Relaxed structures: Pnma LaGaO3(100) on Pm-3m CsHgF3(110)

2 cells of LaGaO3(100) on 3 of CsHgF3(110), with [010] along [1-11]; the film is strained by +1.9% and +1.6% in the plane and −1.2% along its normal. The learned potential PET-MAD placed the film on the substrate, for up to three pairs of terminations. DFT then relaxed up to 6 Å on each side of the interface, with the rest of the substrate held and the rest of the film rigid, and the same atoms of each slab alone.

The interface (21 Cs, 63 F, 28 Ga, 21 Hg, 28 La and 84 O atoms), relaxed in r2SCAN+rVV10:
245
Lattice="4.5725 6.4665 0 -9.145 6.4665 0 0 0 56" pbc="T T F"
F -6.861 4.933 7.361
F -2.289 4.933 7.361
F 2.284 4.933 7.361
Hg -2.285 3.244 8.585
Hg 2.288 3.244 8.585
Cs -4.574 6.312 8.647
Cs -0.002 6.312 8.647
Hg -2.285 9.711 8.585
Cs -4.574 12.778 8.647
F 0.002 2.889 8.674
F -4.57 9.356 8.674
F 0.002 9.356 8.674
F -6.858 8.072 9.996
F -2.285 8.072 9.996
F 2.287 8.072 9.996
F -6.863 4.86 10.379
F -2.291 4.86 10.379
F 2.282 4.86 10.379
F 0.005 0.113 11.835
Cs -4.571 3.266 11.832
Cs 0.002 3.266 11.832
Hg -6.856 6.524 11.84
Hg -2.283 6.524 11.84
Hg 2.289 6.524 11.84
F -4.568 6.579 11.835
F 0.005 6.579 11.835
Cs -4.571 9.732 11.832
F -2.286 1.617 13.45
F -6.859 4.85 13.45
F -2.286 4.85 13.45
F 2.286 4.85 13.45
F -6.859 8.083 13.45
F -2.286 8.083 13.45
Cs 0 0 15.067
F -4.572 3.233 15.067
Hg -2.286 3.233 15.067
F 0 3.233 15.067
Hg 2.286 3.233 15.067
Cs -4.572 6.466 15.067
Cs 0 6.466 15.067
F -4.572 9.7 15.067
Hg -2.286 9.7 15.067
F -2.286 1.617 16.683
F -6.859 4.85 16.683
F -2.286 4.85 16.683
F 2.286 4.85 16.683
F -6.859 8.083 16.683
F -2.286 8.083 16.683
F 0 0 18.3
Cs -4.572 3.233 18.3
Cs 0 3.233 18.3
Hg -6.859 6.466 18.3
F -4.572 6.466 18.3
Hg -2.286 6.467 18.3
F 0 6.466 18.3
Hg 2.286 6.466 18.3
Cs -4.572 9.7 18.3
F -2.286 1.617 19.917
F -6.859 4.85 19.917
F -2.286 4.85 19.917
F 2.286 4.85 19.917
F -6.859 8.083 19.917
F -2.286 8.083 19.917
Cs 0 0 21.533
F -4.572 3.233 21.533
Hg -2.286 3.233 21.533
F 0 3.233 21.533
Hg 2.286 3.233 21.533
Cs -4.572 6.466 21.533
Cs 0 6.466 21.533
F -4.572 9.7 21.533
Hg -2.286 9.7 21.533
F -2.286 1.617 23.15
F -6.859 4.85 23.15
F -2.286 4.85 23.15
F 2.286 4.85 23.15
F -6.859 8.083 23.15
F -2.286 8.083 23.15
F -4.577 6.452 24.521
Cs -4.554 3.283 24.633
F 0.207 6.506 24.627
Cs 0.035 3.25 24.746
Hg -2.263 6.53 24.737
Hg -6.9 6.403 24.777
Hg 2.31 6.464 24.808
F 4.395 6.478 24.893
Cs -4.64 9.631 24.891
F -6.981 8.043 26.23
F -2.022 5.002 26.275
F -2.308 8.202 26.34
F -2.542 11.274 26.415
F -2.018 2.085 26.716
F 2.384 4.635 26.696
F -0.066 9.692 27.436
Cs -4.6 6.207 27.476
Cs 0.273 6.677 27.574
Cs 0 0.195 28.007
Hg -2.216 9.529 28.191
Hg 2.19 3.243 28.299
Hg -2.347 3.51 28.258
F -4.563 8.753 28.5
F 0.021 4.152 28.994
O -7.164 8.268 29.744
F -5.219 11.018 29.798
F -0.655 7.778 29.862
O -2.428 4.524 30.015
F -5.142 6.121 30.176
O 1.892 6.606 30.222
O -2.605 9.831 30.199
La -4.833 8.725 30.947
La -0.245 5.4 31.139
O 0.087 0.377 31.318
Ga 0.982 2.153 31.323
Ga -3.692 5.357 31.33
Ga 3.085 5.552 31.254
Ga -1.479 8.703 31.328
La -2.707 2.133 31.424
O -2.942 7.253 31.369
O -4.595 3.598 31.489
O 1.691 4.036 31.458
La -7.139 5.413 31.508
O -0.299 7.506 32.442
O -4.845 10.766 32.388
O -0.466 2.771 32.455
O -6.78 8.003 32.463
O -2.282 4.896 32.569
O -4.936 5.923 32.785
O -2.312 9.595 32.834
O 2.33 6.37 32.879
O -2.871 2.426 33.927
La 2.075 3.832 33.874
O -7.461 5.666 33.94
La -2.581 7.046 33.88
Ga -1.43 3.846 33.955
O 0.056 5.189 34.027
Ga 0.85 7.033 34.001
Ga -5.97 7.076 33.992
Ga -3.737 10.273 33.979
La -0.302 0.622 34.079
La -4.875 3.84 34.097
O -4.558 8.471 34.096
O -2.486 4.939 35.227
O -0.571 7.716 35.179
O -7.086 8.182 35.187
O -5.139 11.002 35.163
O -0.535 2.816 35.375
O -5.131 6.093 35.477
O 2.03 6.587 35.517
O -2.533 9.819 35.498
O 0.035 0.385 36.645
O -4.538 3.618 36.645
La -0.307 5.469 36.589
La -4.879 8.702 36.589
Ga 0.865 2.214 36.689
O 1.696 4.043 36.731
Ga -3.708 5.447 36.689
Ga 3.151 5.448 36.69
O -2.877 7.276 36.731
Ga -1.422 8.681 36.69
La -2.539 2.19 36.79
La -7.112 5.423 36.79
O -2.274 4.799 37.901
O -0.34 7.553 37.904
O -6.847 8.032 37.901
O -4.912 10.786 37.904
O -0.337 2.702 38.187
O -4.91 5.935 38.187
O 2.297 6.419 38.184
O -2.276 9.653 38.184
La 2.035 3.806 39.303
La -2.538 7.04 39.303
O -2.877 2.426 39.356
Ga -1.422 3.831 39.4
O 0.035 5.234 39.443
O -7.45 5.66 39.356
Ga -5.994 7.064 39.4
Ga 0.865 7.063 39.4
O -4.537 8.468 39.443
Ga -3.707 10.297 39.4
La -0.308 0.62 39.503
La -4.88 3.853 39.503
O -2.505 4.958 40.616
O -0.566 7.706 40.619
O -7.077 8.191 40.616
O -5.139 10.939 40.619
O -0.57 2.86 40.898
O -5.143 6.093 40.898
O 2.073 6.573 40.894
O -2.5 9.806 40.894
La -0.307 5.469 42.013
La -4.879 8.702 42.013
O 0.035 0.385 42.069
Ga 0.865 2.214 42.114
O -4.538 3.618 42.069
Ga -3.708 5.447 42.114
Ga 3.151 5.448 42.114
Ga -1.422 8.681 42.114
La -2.539 2.19 42.214
O 1.696 4.043 42.155
La -7.112 5.423 42.214
O -2.877 7.276 42.155
O -2.274 4.799 43.326
O -0.34 7.553 43.328
O -6.847 8.032 43.326
O -4.912 10.786 43.328
O -0.391 2.723 43.503
O -4.964 5.956 43.503
O 2.324 6.453 43.664
O -2.249 9.686 43.664
La 1.991 3.718 44.792
Ga -1.362 3.846 44.817
La -2.582 6.951 44.792
Ga -5.935 7.079 44.817
Ga 0.835 7.086 44.783
Ga -3.737 10.32 44.783
O -2.843 2.386 44.887
O 0.136 5.28 44.872
O -7.415 5.619 44.887
O -4.437 8.513 44.872
La -0.295 0.636 44.962
La -4.868 3.869 44.962
O -0.572 7.827 45.929
O -5.144 11.061 45.929
O -0.27 2.801 45.994
O -4.843 6.034 45.994
O -2.253 4.836 46.163
O -6.826 8.069 46.163
O 2.084 6.532 46.74
O -2.489 9.765 46.74
Ga 3.205 5.256 47.549
La -0.288 5.532 47.5
Ga -1.368 8.49 47.549
La -4.86 8.765 47.5
La -2.674 2.396 47.599
O 1.79 3.904 47.595
La -7.247 5.63 47.599
O -2.782 7.138 47.595
O 0.138 0.693 47.655
Ga 0.516 2.51 47.671
O -4.434 3.926 47.655
Ga -4.056 5.744 47.671
O -0.84 3.451 48.586
O -5.412 6.684 48.586
O -0.074 7.682 48.562
O -4.647 10.915 48.562

The strained slab of Pnma LaGaO3(100) alone (28 Ga, 28 La and 84 O atoms), relaxed in r2SCAN+rVV10:
140
Lattice="4.5725 6.4665 0 -9.145 6.4665 0 0 0 32" pbc="T T F"
O -2.085 4.302 6.853
O 1.791 6.453 6.88
O -6.657 7.535 6.853
O -2.782 9.686 6.88
Ga 1.137 1.981 7.814
O 1.69 3.81 7.832
Ga -3.435 5.214 7.815
La -0.21 5.289 7.817
O -2.882 7.044 7.832
La -4.782 8.523 7.817
O -0.079 0.49 7.852
La -2.58 2.14 7.861
O -4.652 3.724 7.852
La -7.153 5.374 7.861
Ga 3.047 5.575 7.902
Ga -1.525 8.808 7.902
O -0.286 7.601 8.731
O -4.859 10.834 8.731
O -0.575 2.879 9.092
O -5.147 6.112 9.092
O -2.631 4.867 9.461
O 2.314 6.266 9.528
O -7.204 8.101 9.461
O -2.259 9.5 9.528
O -2.91 2.37 10.535
La 1.984 3.797 10.514
O -0.016 5.28 10.502
O -7.482 5.603 10.535
La -2.589 7.03 10.514
O -4.588 8.514 10.502
La -0.249 0.658 10.597
Ga -1.463 3.811 10.554
La -4.821 3.891 10.597
Ga -6.036 7.045 10.554
Ga 0.877 7.054 10.59
Ga -3.696 10.287 10.59
O -0.601 7.736 11.704
O -5.173 10.969 11.704
O -0.434 2.825 11.924
O -2.374 4.885 11.939
O -5.006 6.058 11.924
O -6.946 8.118 11.939
O 1.981 6.576 12.148
O -2.591 9.809 12.148
O 0.049 0.386 13.234
O -4.523 3.619 13.234
La -0.292 5.47 13.178
La -4.865 8.704 13.178
Ga 0.88 2.215 13.278
O 1.71 4.044 13.32
Ga -3.693 5.449 13.278
Ga 3.165 5.449 13.279
O -2.862 7.277 13.32
Ga -1.407 8.682 13.279
La -2.525 2.191 13.379
La -7.098 5.425 13.379
O -2.26 4.8 14.491
O -0.325 7.554 14.493
O -6.832 8.034 14.491
O -4.898 10.787 14.493
O -0.323 2.704 14.777
O -4.895 5.937 14.777
O 2.311 6.421 14.773
O -2.261 9.654 14.773
O -2.863 2.428 15.945
La 2.049 3.808 15.892
O -7.435 5.661 15.945
La -2.523 7.041 15.892
Ga -1.407 3.832 15.99
O 0.05 5.236 16.032
Ga -5.98 7.066 15.99
Ga 0.88 7.065 15.989
O -4.523 8.469 16.032
Ga -3.693 10.298 15.989
La -0.293 0.621 16.092
La -4.866 3.854 16.092
O -2.49 4.959 17.205
O -0.552 7.707 17.208
O -7.063 8.192 17.205
O -5.124 10.94 17.208
O -0.556 2.861 17.487
O -5.128 6.094 17.487
O 2.087 6.574 17.483
O -2.486 9.807 17.483
La -0.292 5.47 18.602
La -4.865 8.704 18.602
O 0.049 0.386 18.658
Ga 0.88 2.215 18.703
O -4.523 3.619 18.658
O 1.71 4.044 18.744
Ga -3.693 5.449 18.703
Ga 3.165 5.449 18.703
O -2.862 7.277 18.744
Ga -1.407 8.682 18.703
La -2.525 2.191 18.803
La -7.098 5.425 18.803
O -2.26 4.8 19.915
O -0.325 7.554 19.917
O -6.832 8.034 19.915
O -4.898 10.787 19.917
O -0.377 2.724 20.092
O -4.95 5.957 20.092
O 2.338 6.454 20.253
O -2.234 9.687 20.253
La 2.005 3.72 21.381
Ga -1.348 3.847 21.406
La -2.567 6.953 21.381
Ga -5.92 7.08 21.406
Ga 0.85 7.088 21.373
Ga -3.723 10.321 21.373
O -2.828 2.387 21.476
O 0.151 5.281 21.461
O -7.401 5.62 21.476
O -4.422 8.514 21.461
La -0.281 0.637 21.551
La -4.854 3.87 21.551
O -0.557 7.829 22.518
O -5.13 11.062 22.518
O -0.255 2.802 22.584
O -4.828 6.035 22.584
O -2.239 4.838 22.753
O -6.811 8.071 22.753
O 2.098 6.533 23.329
O -2.474 9.766 23.329
Ga 3.219 5.258 24.138
La -0.273 5.534 24.089
Ga -1.353 8.491 24.138
La -4.846 8.767 24.089
O 0.153 0.694 24.244
La -2.659 2.398 24.188
O -4.42 3.927 24.244
O 1.805 3.906 24.184
La -7.232 5.631 24.188
O -2.768 7.139 24.184
Ga 0.53 2.512 24.261
Ga -4.042 5.745 24.261
O -0.825 3.452 25.175
O -5.398 6.685 25.175
O -0.06 7.684 25.151
O -4.632 10.917 25.151

The interface (21 Cs, 63 F, 28 Ga, 21 Hg, 28 La and 84 O atoms), relaxed in r2SCAN+rVV10:
245
Lattice="4.5725 6.4665 0 -9.145 6.4665 0 0 0 56" pbc="T T F"
F -6.861 4.933 7.335
F -2.289 4.933 7.335
F 2.284 4.933 7.335
F 0.002 2.889 8.648
Hg -2.285 3.244 8.559
Hg 2.288 3.244 8.559
Cs -4.574 6.312 8.621
Cs -0.002 6.312 8.621
F -4.57 9.356 8.648
F 0.002 9.356 8.648
Hg -2.285 9.711 8.559
Cs -4.574 12.778 8.621
F -6.858 8.072 9.97
F -2.285 8.072 9.97
F 2.287 8.072 9.97
F -6.863 4.86 10.354
F -2.291 4.86 10.354
F 2.282 4.86 10.354
F 0.005 0.113 11.809
Cs -4.571 3.266 11.807
Cs 0.002 3.266 11.807
Hg -6.856 6.524 11.815
Hg -2.283 6.524 11.815
Hg 2.289 6.524 11.815
F -4.568 6.579 11.809
F 0.005 6.579 11.809
Cs -4.571 9.732 11.807
F -2.286 1.617 13.425
F -6.859 4.85 13.425
F -2.286 4.85 13.425
F 2.286 4.85 13.425
F -6.859 8.083 13.425
F -2.286 8.083 13.425
Cs 0 0 15.041
F -4.572 3.233 15.041
Hg -2.286 3.233 15.041
F 0 3.233 15.041
Hg 2.286 3.233 15.041
Cs -4.572 6.466 15.041
Cs 0 6.466 15.041
F -4.572 9.7 15.041
Hg -2.286 9.7 15.041
F -2.286 1.617 16.658
F -6.859 4.85 16.658
F -2.286 4.85 16.658
F 2.286 4.85 16.658
F -6.859 8.083 16.658
F -2.286 8.083 16.658
F 0 0 18.274
Cs -4.572 3.233 18.274
Cs 0 3.233 18.274
Hg -6.859 6.466 18.274
F -4.572 6.466 18.274
Hg -2.286 6.467 18.274
F 0 6.466 18.274
Hg 2.286 6.466 18.274
Cs -4.572 9.7 18.274
F -2.286 1.617 19.891
F -6.859 4.85 19.891
F -2.286 4.85 19.891
F 2.286 4.85 19.891
F -6.859 8.083 19.891
F -2.286 8.083 19.891
Cs 0 0 21.508
F -4.572 3.233 21.508
Hg -2.286 3.233 21.508
F 0 3.233 21.508
Hg 2.286 3.233 21.508
Cs -4.572 6.466 21.508
Cs 0 6.466 21.508
F -4.572 9.7 21.508
Hg -2.286 9.7 21.508
F -2.286 1.617 23.124
F -6.859 4.85 23.124
F -2.286 4.85 23.124
F 2.286 4.85 23.124
F -6.859 8.083 23.124
F -2.286 8.083 23.124
F -4.573 12.873 24.502
Cs -0.083 3.142 24.743
Hg -6.845 6.449 24.708
Hg 2.247 6.402 24.744
Cs -4.571 9.728 24.666
Cs -4.525 3.209 24.8
F -4.338 6.471 24.75
Hg -2.268 6.473 24.834
F -0.216 6.47 24.936
F 2.093 4.616 26.152
F 2.234 8.02 26.195
F -6.887 8.067 26.245
F -6.564 4.955 26.337
F -2.107 8.578 26.837
F -2.113 4.582 27.13
Cs 4.455 6.316 27.517
F -4.64 9.696 27.567
Cs -4.395 6.632 27.772
Hg -6.79 9.579 27.997
Cs 0.081 6.64 28.109
Hg -2.34 10.033 28.35
Hg -1.978 3.25 28.784
F 2.294 5.053 29.025
F 0.966 1.93 29.102
F -2.221 6.317 29.947
O -2.28 1.611 30.016
F -0.386 9.023 29.96
O -2.224 11.071 30.08
O -0.256 4.179 30.216
F -4.817 12.578 30.235
O -4.653 7.49 30.392
La -0.098 2.064 31.396
Ga -1.3 5.234 31.366
La 2.127 5.415 31.358
La -2.501 8.494 31.377
Ga 0.996 8.566 31.366
Ga -3.537 11.748 31.415
O -2.876 3.964 31.48
La -4.774 5.366 31.52
O 0.159 6.706 31.506
Ga -5.793 8.409 31.517
O -4.428 9.962 31.538
O -7.261 7.07 31.619
O 2.103 3.2 32.303
O -2.42 6.419 32.575
O -0.398 9.1 32.634
O -4.935 12.322 32.729
O 2.291 7.945 32.757
O -2.29 11.165 32.816
O -0.462 4.333 32.932
O -5.009 7.617 33.068
La -0.175 6.894 33.985
La -4.71 10.16 34.025
O 0.186 1.836 34.054
Ga 0.967 3.654 34.083
O -4.409 5.051 34.071
O 1.826 5.457 34.1
Ga -3.568 6.875 34.145
Ga 3.308 6.898 34.091
O -2.722 8.711 34.132
Ga -1.264 10.097 34.099
La -2.429 3.622 34.152
La -7.027 6.842 34.198
O -6.708 9.435 35.235
O -2.134 6.205 35.298
O -0.221 8.991 35.334
O -4.815 12.252 35.37
O 2.392 7.859 35.54
O -0.175 4.127 35.624
O -2.193 11.082 35.556
O -4.716 7.354 35.672
La 2.159 5.239 36.704
La -2.414 8.472 36.704
O -2.755 3.856 36.76
Ga -1.298 5.26 36.805
O 0.156 6.665 36.846
O -7.328 7.09 36.76
Ga -5.871 8.493 36.805
Ga 0.987 8.494 36.805
O -4.416 9.898 36.846
Ga -3.585 11.727 36.805
La -0.181 2.051 36.905
La -4.753 5.284 36.905
O 2.192 3.155 38.019
O 4.126 5.909 38.017
O -2.381 6.388 38.019
O -0.446 9.142 38.017
O -0.445 4.288 38.3
O -5.017 7.521 38.3
O 2.189 8.005 38.303
O -2.383 11.239 38.303
La -0.183 6.901 39.419
La -4.755 10.135 39.419
O 0.157 1.815 39.471
Ga 0.987 3.644 39.515
O -4.416 5.048 39.471
Ga -3.586 6.878 39.515
Ga 3.274 6.877 39.516
Ga -1.299 10.11 39.516
La -2.413 3.622 39.618
O 1.817 5.473 39.558
La -6.985 6.855 39.618
O -2.756 8.706 39.558
O -2.154 6.235 40.734
O -0.216 8.983 40.731
O -6.727 9.468 40.734
O -4.788 12.216 40.731
O -0.22 4.135 41.009
O -4.793 7.368 41.009
O 2.422 7.848 41.013
O -2.15 11.081 41.013
La 2.159 5.239 42.128
La -2.414 8.472 42.128
O -2.755 3.856 42.185
Ga -1.298 5.26 42.229
O -7.328 7.09 42.185
Ga -5.871 8.493 42.229
Ga 0.987 8.494 42.229
Ga -3.585 11.727 42.229
La -0.181 2.051 42.329
La -4.753 5.284 42.329
O 0.156 6.665 42.271
O -4.416 9.898 42.271
O 2.192 3.155 43.443
O 4.126 5.909 43.441
O -2.381 6.388 43.443
O -0.446 9.142 43.441
O -0.42 4.28 43.743
O -4.992 7.514 43.743
O 2.201 7.998 43.748
O -2.372 11.231 43.748
La -0.148 6.876 44.794
La -4.72 10.109 44.794
O 0.142 1.819 44.99
Ga 1.001 3.651 44.971
O -4.43 5.052 44.99
O 1.823 5.475 44.978
Ga -3.571 6.885 44.971
Ga 3.27 6.864 44.97
O -2.75 8.708 44.978
Ga -1.303 10.097 44.97
La -2.363 3.592 45.105
La -6.936 6.825 45.105
O -2.099 6.186 46.023
O -0.151 8.942 46.022
O -6.672 9.419 46.023
O -4.724 12.175 46.022
O -0.153 4.152 46.6
O -4.726 7.386 46.6
O 2.415 7.779 46.599
O -2.158 11.013 46.599
O -2.621 3.768 47.544
O -7.193 7.001 47.544
La 2.2 5.216 47.606
Ga -1.35 5.413 47.591
La -2.373 8.45 47.606
Ga 0.829 8.498 47.59
Ga -5.923 8.646 47.591
Ga -3.744 11.731 47.59
O 0.204 6.628 47.718
O -4.369 9.861 47.718
La 0.023 1.904 47.793
La -4.549 5.137 47.793
O 1.937 3.09 48.637
O 4.109 6.165 48.638
O -2.635 6.323 48.637
O -0.464 9.398 48.638

The strained slab of Pnma LaGaO3(100) alone (28 Ga, 28 La and 84 O atoms), relaxed in r2SCAN+rVV10:
140
Lattice="4.5725 6.4665 0 -9.145 6.4665 0 0 0 32" pbc="T T F"
O 0.045 4.182 6.901
O -4.528 7.416 6.901
O 2.443 7.577 6.899
O -2.13 10.81 6.9
La 1.983 5.357 7.717
La -2.59 8.591 7.718
O -2.773 3.87 7.82
O -7.346 7.104 7.82
La -0.202 2.051 7.917
Ga -1.229 5.101 7.936
La -4.774 5.284 7.917
Ga -5.802 8.335 7.936
Ga 1.153 8.47 7.936
Ga -3.42 11.704 7.936
O 0.03 6.736 7.969
O -4.543 9.97 7.968
O 2.124 3.117 8.895
O 4.142 5.971 8.892
O -2.448 6.351 8.895
O -0.43 9.205 8.892
O -0.489 4.338 9.518
O -5.061 7.572 9.518
O 2.119 8.025 9.518
O -2.454 11.258 9.518
La -0.2 6.899 10.424
La -4.773 10.132 10.424
O 0.152 1.803 10.53
Ga 0.99 3.624 10.55
O -4.42 5.037 10.53
O 1.855 5.447 10.515
Ga -3.583 6.857 10.549
O -2.717 8.68 10.515
Ga 3.286 6.872 10.552
Ga -1.287 10.105 10.552
La -2.449 3.639 10.727
La -7.021 6.872 10.727
O -2.152 6.198 11.736
O -0.189 8.972 11.732
O -6.725 9.431 11.736
O -4.761 12.205 11.732
O -0.147 4.127 12.117
O -4.72 7.36 12.117
O 2.439 7.778 12.117
O -2.133 11.011 12.117
O -2.752 3.847 13.232
La 2.162 5.229 13.175
O -7.325 7.08 13.232
La -2.41 8.463 13.175
Ga -1.295 5.251 13.276
O 0.159 6.656 13.318
Ga -5.868 8.484 13.276
Ga 0.99 8.484 13.276
O -4.413 9.889 13.318
Ga -3.582 11.718 13.276
La -0.178 2.042 13.377
La -4.75 5.275 13.377
O 2.195 3.146 14.49
O 4.13 5.899 14.488
O -2.378 6.379 14.49
O -0.443 9.133 14.488
O -0.441 4.279 14.771
O -5.014 7.512 14.771
O 2.192 7.996 14.774
O -2.38 11.229 14.774
O 0.16 1.805 15.942
O -4.413 5.039 15.942
La -0.18 6.892 15.89
La -4.752 10.125 15.89
Ga 0.99 3.635 15.986
O 1.82 5.464 16.03
Ga -3.583 6.868 15.986
Ga 3.277 6.867 15.987
O -2.752 8.697 16.03
Ga -1.296 10.101 15.987
La -2.41 3.612 16.089
La -6.982 6.846 16.089
O -2.151 6.226 17.206
O -0.213 8.974 17.203
O -6.723 9.459 17.206
O -4.785 12.207 17.203
O -0.217 4.126 17.481
O -4.79 7.359 17.481
O 2.425 7.838 17.485
O -2.147 11.072 17.485
La 2.162 5.229 18.6
La -2.41 8.463 18.6
O -2.752 3.847 18.656
Ga -1.295 5.251 18.701
O 0.159 6.656 18.742
O -7.325 7.08 18.656
Ga -5.868 8.484 18.701
Ga 0.99 8.484 18.7
O -4.413 9.889 18.742
Ga -3.582 11.718 18.7
La -0.178 2.042 18.801
La -4.75 5.275 18.801
O 2.195 3.146 19.915
O 4.13 5.899 19.913
O -2.378 6.379 19.915
O -0.443 9.133 19.913
O -0.417 4.271 20.214
O -4.989 7.505 20.214
O 2.204 7.988 20.22
O -2.369 11.222 20.22
La -0.145 6.867 21.265
La -4.717 10.1 21.265
Ga 1.004 3.642 21.443
O 1.826 5.466 21.45
Ga -3.568 6.875 21.443
Ga 3.273 6.854 21.441
O -2.747 8.699 21.45
Ga -1.299 10.088 21.441
O 0.145 1.81 21.461
O -4.427 5.043 21.461
La -2.36 3.582 21.577
La -6.932 6.816 21.577
O -2.096 6.177 22.495
O -0.148 8.933 22.493
O -6.668 9.41 22.495
O -4.721 12.166 22.493
O -0.15 4.143 23.071
O -4.723 7.376 23.071
O 2.418 7.77 23.07
O -2.155 11.003 23.07
O -2.618 3.759 24.015
O -7.19 6.992 24.015
La 2.203 5.207 24.078
Ga -1.347 5.403 24.062
La -2.37 8.44 24.078
Ga 0.832 8.489 24.062
Ga -5.92 8.637 24.062
Ga -3.741 11.722 24.062
O 0.207 6.619 24.189
O -4.366 9.852 24.189
La 0.026 1.894 24.264
La -4.546 5.128 24.264
O 1.941 3.08 25.109
O 4.112 6.156 25.109
O -2.632 6.314 25.109
O -0.461 9.389 25.109
